Relaxed point defects in Bi4MgO8 (P-1)

Each is one defect in a periodic cell, named by the atoms that it adds and removes. Nearby atoms may have rearranged, and its site needn't be the most stable one. Unless it was free, the lattice is the bulk crystal's, which may come from another functional.

N in place of one O atom (Bi16Mg4NO31, charge +1), loosely relaxed in r2SCAN:
52
Lattice="-7.8528 6.0483 -0.0719 0.1607 -0.2132 -10.4196 -0.8246 -8.998 5.2587" pbc="T T T"
Bi -0.429 -0.287 -10.075
O -5.608 3.781 -9.537
Bi -3.243 2.37 -8.766
O -3.353 -3.453 -7.04
Bi -6.815 3.961 -6.953
Bi -6.667 0.021 -6.937
O -0.937 -4.524 -6.564
O -5.908 2.005 -6.625
O -1.772 -1.145 -6.499
O -4.697 -0.808 -6.414
O -2.87 1.666 -6.437
O -6.39 -3.383 -5.353
Bi -1.951 -3.023 -5.403
Mg -3.068 -0.117 -5.285
Mg -1.44 -6.17 -5.182
Bi -4.337 2.732 -5.169
O -7.255 -0.209 -4.801
O -7.81 3.612 -4.814
N -5.952 -4.026 -4.371
O -1.363 0.715 -4.266
O -3.157 -1.875 -4.133
O -4.43 0.591 -3.95
O -1.752 -4.567 -3.902
Bi -5.438 -1.229 -3.775
Bi -7.336 5.449 -3.66
O -2.113 -7.676 -3.622
Bi -7.484 1.658 -3.07
Bi -2.478 1.186 -2.278
O -7.673 -0.102 -1.678
O -0.563 -2.967 -1.566
Bi -2.758 -2.607 -1.534
O -5.034 -1.327 -1.443
O -5.542 -4.58 -1.347
Bi -1.458 -7.791 -1.157
O -5.793 1.997 -1.235
O -2.278 -0.7 -0.714
O -7.581 -2.979 -0.38
Bi -6.004 0.13 -0.211
Mg -5.527 -3.051 -0.028
Mg -7.273 2.865 -0.025
O -3.498 -3.224 0.405
O -7.426 1.131 0.958
O -5.859 -1.471 1.247
O -4.447 0.808 1.178
O -0.737 -2.362 1.352
O -6.114 -4.375 1.512
Bi -1.842 -4.222 1.697
O -3.703 -5.828 2.063
Bi -3.793 -1.209 2.19
Bi -5.05 -4.922 3.432
O -1.32 -7.561 3.961
O -3.606 -6.113 4.786

N in place of one O atom (Bi16Mg4NO31, atomic moments summing to 0.7 μB), loosely relaxed in r2SCAN:
52
Lattice="-7.8528 6.0483 -0.0719 0.1607 -0.2132 -10.4196 -0.8246 -8.998 5.2587" pbc="T T T"
O -4.952 3.393 -9.685
Bi -3.092 2.123 -8.942
N -0.482 -1.249 -8.628
O -7.815 3.684 -8.615
Bi -4.049 -1.581 -7.869
O -5.732 2.687 -6.987
Bi -6.785 0.762 -6.924
O -2.678 1.443 -6.584
O -1.042 -4.477 -6.468
O -3.909 -3.513 -6.461
O -2.046 -1.439 -6.543
O -4.904 -0.473 -6.007
Mg -2.944 -0.117 -5.256
Mg -1.428 -6.059 -5.237
Bi -2.142 -3.094 -5.238
Bi -4.108 2.809 -5.229
O -1.089 0.444 -4.558
O -7.185 0.474 -4.566
O -0.406 -2.619 -4.021
O -3.298 -1.8 -4.033
O -1.727 -7.559 -3.922
O -2.234 -4.731 -3.888
Bi -5.435 -0.87 -3.898
Bi -7.129 5.291 -3.8
O -4.054 0.73 -3.681
Bi -8.039 1.502 -2.732
Bi -2.076 1.429 -2.622
Bi -6.312 -4.379 -2.544
Bi -2.863 -2.319 -1.49
Bi -1.338 -8.235 -1.448
O -6.048 1.714 -1.355
O -4.573 -4.369 -1.297
O -5.031 -1.404 -1.309
O -7.867 -0.412 -1.343
O -1.776 -0.439 -1.225
O -6.716 4.655 -1.163
O -7.319 -3.485 -0.64
O -1.065 -3.443 -0.598
Bi -6.135 -0.018 -0.102
Mg -6.963 2.942 -0.004
Mg -5.384 -3.036 0.087
O -3.447 -2.618 0.664
O -4.408 0.501 1.134
O -3.074 -5.782 1.214
O -7.338 1.257 1.151
O -6.218 -1.616 1.311
O -5.813 -4.53 1.421
Bi -1.859 -4.06 1.391
O -0.78 -7.16 3.79
Bi -5.342 -5.077 3.777
O -3.53 -6.329 4.511
Bi -0.899 -8.817 5.107

N in place of one O atom (Bi16Mg4NO31, charge -1), loosely relaxed in r2SCAN:
52
Lattice="-7.8528 6.0483 -0.0719 0.1607 -0.2132 -10.4196 -0.8246 -8.998 5.2587" pbc="T T T"
Bi -7.675 5.785 -10.429
O -0.016 -2.017 -9.122
Bi -3.078 2.204 -8.913
Bi -3.854 -1.514 -8.031
Bi -6.237 4.07 -7.351
Bi -6.787 0.279 -6.858
O -2.782 1.454 -6.666
O -0.954 -4.641 -6.478
O -1.905 -1.323 -6.468
O -5.854 2.23 -6.323
O -4.861 -0.884 -6.049
Mg -3.053 -0.109 -5.275
Mg -1.467 -6.224 -5.209
Bi -2.257 -3.088 -5.162
Bi -3.94 2.868 -5.23
O -7.332 -0.142 -4.736
O -5.177 -3.868 -4.59
O -1.257 0.589 -4.481
N -6.043 -3.313 -3.967
O -4.411 0.987 -4.018
O -2.048 -7.871 -3.884
O -0.511 -2.586 -3.881
O -3.323 -1.537 -3.852
Bi -5.393 -0.901 -3.783
O -2.054 -5.079 -3.612
Bi -7.343 5.301 -3.619
Bi -7.985 1.422 -2.805
Bi -2.217 1.276 -2.374
Bi -2.832 -2.473 -1.49
Bi -1.449 -8.225 -1.359
O -5.033 -4.397 -1.441
O -5.162 -1.231 -1.371
O -7.916 -0.376 -1.264
O -6.632 4.596 -1.284
O -1.615 -0.705 -1.153
O -5.95 1.907 -1.119
O -1.117 -3.699 -0.997
O -7.526 -3.503 -0.537
Mg -7.35 2.97 -0.14
Mg -5.536 -2.987 -0.027
Bi -6.196 0.125 -0.047
O -3.571 -2.765 0.526
O -4.477 0.648 1.126
O -7.407 1.384 1.219
O -6.137 -1.552 1.307
O -6.006 -4.599 1.356
O -3.151 -5.777 1.774
Bi -1.928 -4.02 1.867
O -3.857 -3.372 3.256
Bi -5.325 -5.028 3.415
O -1.062 -7.349 3.719
O -3.572 -6.241 4.606

N in place of one O atom (Bi16Mg4NO31, charge +3), loosely relaxed in r2SCAN:
52
Lattice="-7.8528 6.0483 -0.0719 0.1607 -0.2132 -10.4196 -0.8246 -8.998 5.2587" pbc="T T T"
O -4.865 3.212 -9.84
O -0.073 -1.884 -9.13
Bi -3.124 1.989 -9.041
Bi -0.666 0.081 -6.796
Bi -6.788 0.661 -6.742
O -2.209 -1.557 -6.577
O -3.996 -3.735 -6.533
O -5.617 2.485 -6.528
O -1.129 -4.557 -6.434
O -4.939 -0.473 -5.9
Mg -1.425 -6.258 -5.218
Bi -2.343 -3.31 -5.24
Bi -4.056 3.024 -5.224
Mg -3.126 -0.372 -4.995
O -1.273 0.247 -4.693
O -7.365 0.372 -4.521
O -1.825 -7.922 -4.019
O -0.577 -2.758 -3.952
O -6.857 -2.723 -4.008
O -3.469 -2.068 -3.995
O -2.359 -4.978 -3.903
Bi -5.649 -0.861 -3.731
O -3.891 0.951 -3.666
Bi -7.284 5.167 -3.737
Bi -6.472 -4.618 -2.691
Bi -0.416 -4.54 -2.718
Bi -1.981 1.396 -2.632
Bi -3.06 -2.277 -1.456
O -1.655 -0.424 -1.493
O -4.704 -4.159 -1.385
O -6.265 1.641 -1.366
O -6.699 4.664 -1.324
O -5.462 -1.284 -1.243
O -0.613 -6.531 -0.761
O -7.561 -3.647 -0.778
O -1.253 -3.359 -0.692
N -1.812 -6.19 -0.394
Mg -5.659 -2.945 -0.051
Mg -7.074 3.056 -0.135
Bi -6.27 0.113 0.096
O -3.619 -2.524 0.707
O -1.943 -5.825 0.776
O -5.957 -4.582 1.23
O -7.344 1.572 1.24
O -6.483 -1.637 1.333
O -4.542 0.409 1.283
Bi -1.649 -3.388 1.507
Bi -4.543 -1.55 2.617
Bi -5.374 -5.311 3.707
O -8.497 -1.254 3.844
O -3.589 -6.544 4.554
Bi -8.658 -2.919 5.1

N in place of one O atom (Bi16Mg4NO31, charge +2, atomic moments summing to 0.7 μB), loosely relaxed in r2SCAN:
52
Lattice="-7.8528 6.0483 -0.0719 0.1607 -0.2132 -10.4196 -0.8246 -8.998 5.2587" pbc="T T T"
O -4.908 3.27 -9.805
O -7.846 4.107 -9.237
Bi -3.181 2.055 -9.05
Bi -5.713 4.171 -7.764
Bi -6.757 0.536 -6.707
O -1.085 -4.503 -6.414
O -3.967 -3.536 -6.428
O -2.118 -1.399 -6.444
O -5.504 2.322 -6.44
O -5.002 -0.634 -5.922
Mg -1.415 -6.171 -5.174
Bi -2.209 -3.149 -5.195
Mg -3.193 -0.26 -5.166
Bi -3.927 2.955 -5.039
O -7.344 0.288 -4.558
O -1.829 -7.852 -4.016
O -2.34 -4.845 -3.9
O -0.469 -2.655 -3.947
O -3.325 -1.818 -3.927
O -3.986 1.101 -3.811
Bi -7.162 5.195 -3.776
O -7.052 -2.706 -3.72
Bi -5.638 -0.915 -3.692
Bi -8.155 1.457 -2.649
Bi -2.029 1.429 -2.487
Bi -0.951 -8.471 -1.942
Bi -2.935 -2.365 -1.466
O -7.826 -0.562 -1.512
O -6.161 1.67 -1.394
O -6.729 4.682 -1.411
O -4.674 -4.408 -1.286
O -5.085 -1.382 -1.248
O -1.785 -0.509 -1.205
N -2.996 -7.26 -0.793
O -1.162 -3.581 -0.685
O -7.374 -3.549 -0.72
Bi -0.032 -0.063 -0.054
Bi -6.221 -0.01 -0.064
Mg -7.044 2.987 -0.083
Mg -5.483 -3.014 -0.016
O -2.318 -7.82 0.151
O -3.535 -2.685 0.713
O -7.383 1.309 1.141
O -4.489 0.459 1.153
O -5.984 -4.617 1.33
O -6.306 -1.676 1.309
Bi -1.731 -3.822 1.518
O -3.209 -5.521 1.715
Bi -4.28 -1.468 2.541
Bi -5.288 -5.128 3.726
O -0.76 -7.351 3.929
O -3.552 -6.467 4.529

Na in place of one Mg atom (Bi16Mg3NaO32, charge -1), loosely relaxed in r2SCAN:
52
Lattice="-7.8528 6.0483 -0.0719 0.1607 -0.2132 -10.4196 -0.8246 -8.998 5.2587" pbc="T T T"
O -4.961 3.255 -9.766
O -7.767 4.109 -9.147
Bi -3.148 2.035 -9.024
Bi -5.761 4.37 -7.881
Bi -4.186 -1.68 -7.812
Bi -6.798 0.656 -6.672
O -2.18 -1.417 -6.552
O -1.017 -4.304 -6.474
O -3.95 -3.624 -6.452
O -5.555 2.45 -6.512
O -2.698 1.562 -6.446
O -4.985 -0.563 -5.928
Na -1.459 -6.178 -5.183
Bi -2.233 -3.111 -5.203
Mg -3.041 -0.093 -5.222
O -1.1 0.341 -4.517
O -7.211 0.444 -4.509
O -6.821 -2.684 -3.983
O -3.357 -1.735 -3.998
O -1.901 -8.052 -3.893
O -0.508 -2.647 -3.93
O -3.93 1.229 -3.906
O -2.419 -4.674 -3.777
Bi -5.561 -0.879 -3.769
Bi -7.174 5.222 -3.791
Bi -0.35 -4.586 -2.621
Bi -2.934 -2.315 -1.486
Bi -1.335 -8.353 -1.426
O -6.173 1.676 -1.369
O -4.584 -4.391 -1.308
O -7.977 -0.48 -1.293
O -1.744 -0.495 -1.278
O -6.749 4.64 -1.278
O -5.125 -1.381 -1.237
O -7.41 -3.513 -0.705
O -1.153 -3.482 -0.689
Mg -7.064 2.998 -0.055
Bi -4.666 -6.081 0.019
Mg -5.466 -3.046 -0.009
Bi -6.265 -0.012 -0.036
Bi -0.02 -0.032 -0.004
O -3.523 -2.578 0.688
O -5.807 -4.711 1.219
O -4.552 0.454 1.239
O -7.409 1.344 1.169
O -2.955 -5.611 1.274
O -6.349 -1.701 1.291
Bi -1.744 -3.787 1.479
Bi -2.725 -7.552 2.674
Bi -5.373 -5.216 3.751
O -8.508 -1.417 3.76
O -3.722 -6.539 4.491

Na in place of one Mg atom (Bi16Mg3NaO32, charge +1), loosely relaxed in r2SCAN:
52
Lattice="-7.8528 6.0483 -0.0719 0.1607 -0.2132 -10.4196 -0.8246 -8.998 5.2587" pbc="T T T"
O -4.905 3.256 -9.772
O -7.773 4.058 -9.161
Bi -3.144 2 -9.037
Bi -4.135 -1.678 -7.83
Bi -6.741 0.711 -6.685
O -0.976 -4.244 -6.534
O -3.903 -3.619 -6.459
O -2.145 -1.369 -6.532
O -5.521 2.486 -6.502
O -2.698 1.586 -6.426
O -4.952 -0.517 -5.911
Na -1.436 -6.165 -5.223
Bi -2.193 -3.087 -5.215
Mg -3.044 -0.109 -5.203
O -7.198 0.448 -4.539
O -1.154 0.423 -4.376
O -6.865 -2.712 -4.073
O -3.36 -1.767 -3.99
O -1.874 -8.084 -3.867
O -0.477 -2.613 -3.948
O -2.34 -4.664 -3.788
Bi -5.594 -0.933 -3.794
O -3.818 1.186 -3.77
Bi -7.157 5.237 -3.781
Bi -8.149 1.501 -2.722
Bi -6.593 -4.61 -2.632
Bi -1.956 1.396 -2.594
Bi -2.976 -2.391 -1.52
Bi -1.336 -8.297 -1.444
O -7.959 -0.45 -1.371
O -1.838 -0.448 -1.377
O -6.125 1.669 -1.376
O -4.565 -4.369 -1.291
O -5.121 -1.417 -1.253
O -6.768 4.644 -1.307
O -7.443 -3.483 -0.726
O -1.13 -3.495 -0.723
Bi -6.237 -0.013 -0.064
Mg -7.023 2.981 -0.075
Mg -5.467 -3.03 0.002
Bi -0.078 -0.083 -0.035
Bi -4.641 -6.056 0.054
O -3.491 -2.608 0.71
O -5.798 -4.696 1.238
O -4.514 0.451 1.233
O -7.354 1.359 1.161
O -6.335 -1.675 1.284
O -2.911 -5.722 1.495
Bi -1.664 -3.796 1.491
O -0.857 -7.483 3.678
Bi -5.339 -5.173 3.742
O -3.668 -6.616 4.383

Na in place of one Mg atom (Bi16Mg3NaO32, atomic moments summing to 0.9 μB), loosely relaxed in r2SCAN:
52
Lattice="-7.8528 6.0483 -0.0719 0.1607 -0.2132 -10.4196 -0.8246 -8.998 5.2587" pbc="T T T"
O -4.952 3.253 -9.76
O -7.772 4.095 -9.14
Bi -3.16 2.013 -9.014
Bi -4.182 -1.684 -7.807
Bi -6.792 0.685 -6.675
O -1.029 -4.284 -6.498
O -2.179 -1.391 -6.548
O -5.564 2.467 -6.51
O -3.937 -3.613 -6.424
O -2.72 1.571 -6.446
O -4.999 -0.552 -5.928
Na -1.461 -6.171 -5.182
Bi -2.218 -3.085 -5.194
Mg -3.055 -0.08 -5.22
O -1.115 0.374 -4.499
O -7.224 0.477 -4.503
O -6.837 -2.68 -4
O -3.357 -1.722 -3.992
O -1.895 -8.059 -3.863
O -0.484 -2.629 -3.931
O -3.936 1.236 -3.897
Bi -5.577 -0.883 -3.771
Bi -7.162 5.254 -3.779
O -2.353 -4.653 -3.742
Bi -8.173 1.502 -2.703
Bi -6.595 -4.613 -2.622
Bi -1.932 1.418 -2.567
Bi -2.944 -2.333 -1.491
Bi -1.349 -8.322 -1.425
O -7.978 -0.439 -1.361
O -6.174 1.684 -1.371
O -4.582 -4.39 -1.294
O -1.766 -0.505 -1.272
O -6.751 4.639 -1.275
O -5.123 -1.39 -1.243
O -7.427 -3.491 -0.711
O -1.14 -3.507 -0.703
Bi -4.675 -6.067 0.037
Mg -5.468 -3.041 -0.004
Bi -6.262 -0.015 -0.046
Bi -0.037 -0.046 -0.002
Mg -7.055 3 -0.046
O -3.51 -2.588 0.699
O -5.813 -4.692 1.234
O -4.548 0.447 1.242
O -7.394 1.345 1.176
O -2.957 -5.637 1.342
O -6.355 -1.691 1.283
Bi -1.737 -3.803 1.482
O -0.719 -7.476 3.809
Bi -5.36 -5.195 3.763
O -3.714 -6.557 4.494

One interstitial H atom (Bi16HMg4O32, net moment 1 μB), relaxed in r2SCAN with the lattice free:
53
Lattice="-8.0399 6.0708 -0.1938 -16.1477 11.8356 -10.7399 -0.5175 -8.7173 5.1265" pbc="T T T"
O -15.447 10.389 -9.383
Bi -19.643 13.761 -9.156
O -12.999 8.723 -7.519
Bi -14.86 7.062 -7.253
Bi -16.404 12.109 -7.251
O -19.05 10.586 -7.055
O -20.156 8.123 -7.009
O -24.13 11.268 -7.032
O -10.633 7.698 -6.788
O -17.113 7.982 -6.318
Bi -24.268 9.353 -6.002
O -13.237 6.238 -5.911
Mg -17.592 6.022 -5.649
Mg -11.156 5.993 -5.52
Bi -18.763 8.884 -5.423
O -9.117 5.664 -5.069
O -17.723 4.144 -4.763
H -16.177 7.564 -4.77
O -14.675 4.012 -4.521
O -18.986 6.86 -4.394
O -16.077 6.758 -4.22
O -11.445 7.49 -4.168
O -11.831 4.594 -3.995
Bi -13.72 5.81 -3.866
Bi -7.587 4.822 -3.677
Bi -13.905 2.033 -3.478
O -9.446 3.232 -3.282
O -8.922 5.842 -2.215
Bi -9.075 1.233 -2.116
Bi -10.786 4.293 -1.877
Bi -4.377 3.138 -1.789
O -14.955 2.632 -1.724
O -12.038 2.321 -1.603
O -6.56 4.795 -1.482
O -7.005 1.589 -1.439
O -13.256 5.133 -1.263
O -8.245 -0.76 -1.247
Bi -12.26 0.386 -0.578
O -9.216 3.331 -0.526
Mg -13.468 3.202 -0.373
Mg -7.147 3.097 -0.127
Bi -6.68 -0.069 0.029
O -5.064 2.855 0.239
O -13.697 1.283 0.518
O -10.634 1.064 0.637
O -6.874 -2.004 1.037
O -3.884 -2.279 1.124
O -7.762 1.342 1.171
Bi -1.972 -3.125 1.62
Bi -9.908 -0.855 1.756
O -5.411 0.292 1.815
Bi -4.895 -1.726 2.93
O -2.899 -6.347 3.713

Pb in place of one Bi atom (Bi15Mg4O32Pb, charge +1), loosely relaxed in r2SCAN:
52
Lattice="-7.8528 6.0483 -0.0719 0.1607 -0.2132 -10.4196 -0.8246 -8.998 5.2587" pbc="T T T"
O -5 3.303 -9.642
Bi -3.201 2.026 -8.955
O -7.682 4.134 -9.035
Pb -5.784 4.37 -7.859
Bi -6.829 0.613 -6.716
O -2.192 -1.477 -6.551
O -5.64 2.5 -6.586
O -2.747 1.548 -6.473
O -1.16 -4.546 -6.407
O -4.012 -3.613 -6.426
O -5.011 -0.575 -5.944
Bi -3.9 2.895 -5.278
Mg -1.488 -6.182 -5.156
Bi -8.496 -3.158 -5.187
Bi -2.263 -3.149 -5.202
Mg -3.051 -0.123 -5.239
O -7.376 0.308 -4.532
O -1.088 0.338 -4.52
O -0.517 -2.686 -3.973
O -3.372 -1.761 -3.994
O -1.794 -7.856 -3.92
O -6.762 -2.764 -3.878
O -3.958 1.212 -3.926
O -2.331 -4.818 -3.843
Bi -5.561 -0.886 -3.756
Bi -7.183 5.162 -3.83
Bi -8.17 1.459 -2.662
Bi -1.945 1.448 -2.619
Bi -2.903 -2.25 -1.453
Bi -1.336 -8.319 -1.435
O -4.712 -4.401 -1.43
O -5.115 -1.351 -1.258
O -7.98 -0.473 -1.303
O -6.157 1.695 -1.304
O -6.746 4.685 -1.259
O -1.72 -0.445 -1.194
O -7.394 -3.557 -0.821
O -1.142 -3.462 -0.643
Mg -5.476 -3.039 -0.056
Bi -6.272 -0.024 -0.023
Mg -7.072 2.993 0.007
O -3.552 -2.64 0.659
O -2.983 -5.654 1.222
O -5.809 -4.731 1.212
O -4.561 0.436 1.25
O -7.432 1.304 1.206
O -6.378 -1.738 1.262
Bi -1.792 -3.853 1.47
Bi -4.367 -1.497 2.606
Bi -5.368 -5.197 3.786
O -0.755 -7.312 3.948
O -3.612 -6.421 4.552

Pb in place of one Bi atom (Bi15Mg4O32Pb, atomic moments summing to 0.9 μB), loosely relaxed in r2SCAN:
52
Lattice="-7.8528 6.0483 -0.0719 0.1607 -0.2132 -10.4196 -0.8246 -8.998 5.2587" pbc="T T T"
O -4.926 3.251 -9.797
O -7.727 4.075 -9.117
Bi -3.141 2.037 -8.983
Bi -5.781 4.374 -7.908
Bi -6.744 0.644 -6.686
O -3.972 -3.61 -6.467
O -2.146 -1.455 -6.505
O -1.101 -4.496 -6.412
O -2.707 1.538 -6.445
O -5.549 2.448 -6.434
O -4.986 -0.571 -5.894
Mg -1.445 -6.187 -5.182
Bi -2.253 -3.157 -5.201
Mg -3.049 -0.127 -5.199
O -7.371 0.289 -4.564
O -1.124 0.374 -4.463
O -3.392 -1.8 -3.978
O -1.785 -7.817 -3.895
O -2.353 -4.845 -3.885
O -6.752 -2.74 -3.944
O -0.533 -2.695 -3.931
O -3.867 1.235 -3.856
Bi -7.172 5.156 -3.78
Bi -5.598 -0.929 -3.749
Bi -0.336 -4.627 -2.565
Bi -2.941 -2.297 -1.474
Bi -1.332 -8.344 -1.436
O -1.781 -0.435 -1.356
O -6.173 1.636 -1.382
O -4.537 -4.399 -1.287
O -7.986 -0.491 -1.27
O -6.704 4.624 -1.341
O -5.128 -1.414 -1.233
O -7.419 -3.515 -0.718
O -1.133 -3.487 -0.685
Mg -7.031 3.008 -0.071
Bi -4.64 -6.069 0.028
Mg -5.469 -3.064 -0.007
Bi -6.248 -0.029 -0.025
Pb -0.009 -0.025 -0.01
O -3.494 -2.587 0.714
O -5.794 -4.708 1.239
O -4.506 0.439 1.201
O -7.364 1.345 1.174
O -2.911 -5.645 1.323
O -6.321 -1.707 1.313
Bi -1.686 -3.787 1.488
Bi -4.316 -1.47 2.582
Bi -2.721 -7.548 2.662
Bi -5.347 -5.204 3.732
O -0.812 -7.27 3.837
O -3.53 -6.469 4.511

Pb in place of one Bi atom (Bi15Mg4O32Pb, charge -1), loosely relaxed in r2SCAN:
52
Lattice="-7.8528 6.0483 -0.0719 0.1607 -0.2132 -10.4196 -0.8246 -8.998 5.2587" pbc="T T T"
O -4.935 3.205 -9.879
O -0.038 -1.907 -9.179
Bi -3.182 2.089 -9.004
Pb -5.77 4.375 -7.873
Bi -6.749 0.655 -6.691
O -3.97 -3.602 -6.482
O -2.144 -1.454 -6.521
O -1.107 -4.507 -6.416
O -2.694 1.533 -6.448
O -5.542 2.403 -6.394
O -4.992 -0.583 -5.922
Mg -1.457 -6.184 -5.198
Bi -2.258 -3.15 -5.207
Mg -3.056 -0.114 -5.215
O -7.373 0.334 -4.562
O -1.122 0.331 -4.523
O -6.823 -2.652 -4.092
O -1.818 -7.833 -3.967
O -3.407 -1.793 -3.998
O -2.37 -4.845 -3.892
O -0.545 -2.699 -3.932
O -3.924 1.227 -3.894
Bi -5.618 -0.903 -3.792
Bi -7.192 5.177 -3.782
Bi -0.354 -4.64 -2.565
Bi -1.923 1.455 -2.63
Bi -2.951 -2.306 -1.466
Bi -1.329 -8.387 -1.414
O -6.211 1.644 -1.406
O -8.002 -0.496 -1.253
O -1.749 -0.472 -1.283
O -6.709 4.669 -1.299
O -4.473 -4.391 -1.232
O -5.139 -1.403 -1.229
O -1.164 -3.515 -0.701
O -7.432 -3.456 -0.607
Mg -7.05 3.026 -0.071
Bi -4.647 -6.082 0.033
Mg -5.477 -3.062 0.005
Bi -6.264 -0.018 -0.034
Bi -0.025 -0.007 -0.026
O -3.51 -2.57 0.707
O -5.815 -4.706 1.232
O -4.525 0.458 1.187
O -7.387 1.365 1.164
O -2.922 -5.611 1.288
O -6.316 -1.681 1.339
Bi -1.722 -3.777 1.473
Bi -4.319 -1.448 2.57
Bi -5.336 -5.216 3.717
O -0.748 -7.312 3.903
O -3.549 -6.419 4.525
